Relaxed crystal structures

Mn2F5 (Immm), relaxed in r2SCAN+U:
{"group": "Immm", "cell": {"a": 6.624, "b": 7.731, "c": 3.727}, "sites": [["Mn", "2a", 0, 0, 0], ["Mn", "2d", 0.5, 0, 0.5], ["F", "2c", 0.5, 0.5, 0], ["F", "4e", 0.3122, 0, 0], ["F", "4g", 0, 0.2401, 0]]}

LaMn2AsF4 (R3m), relaxed in r2SCAN+U:
{"group": "R3m", "cell": {"a": 4.192, "c": 31.84}, "sites": [["La", "3a", 0, 0, 0.4318], ["Mn", "3a", 0, 0, -0.0143], ["Mn", "3a", 0, 0, 0.861], ["As", "3a", 0, 0, 0.3425], ["F", "3a", 0, 0, 0.1001], ["F", "3a", 0, 0, 0.7961], ["F", "3a", 0, 0, 0.5132], ["F", "3a", 0, 0, 0.9199]]}

Mn2ThSiF4 (Cm), relaxed in r2SCAN+U:
{"group": "Cm", "cell": {"a": 7.091, "b": 4.171, "c": 9.223, "beta": 96.09}, "sites": [["Mn", "2a", 0, 0, 0], ["Mn", "2a", 0.114, 0, 0.6092], ["Th", "2a", 0.377, 0, 0.2965], ["Si", "2a", 0.6802, 0, 0.1024], ["F", "2a", 0.0399, 0, 0.3798], ["F", "2a", 0.3917, 0, 0.5683], ["F", "2a", 0.7003, 0, 0.4651], ["F", "2a", 0.9717, 0, 0.7763]]}

NaMnF3 (R3m), relaxed in r2SCAN+U:
{"group": "R3m", "cell": {"a": 3.64, "c": 18.528}, "sites": [["Na", "3a", 0, 0, 0.5], ["Mn", "3a", 0, 0, 0.0026], ["F", "3a", 0, 0, 0.1096], ["F", "3a", 0, 0, 0.8961], ["F", "3a", 0, 0, 0.3389]]}

LiMnF3 (R3m), relaxed in r2SCAN+U:
{"group": "R3m", "cell": {"a": 3.455, "c": 16.651}, "sites": [["Li", "3a", 0, 0, 0.5], ["Mn", "3a", 0, 0, 0.0117], ["F", "3a", 0, 0, 0.1498], ["F", "3a", "-1/3", "1/3", 0.9487], ["F", "3a", 0, 0, 0.3825]]}
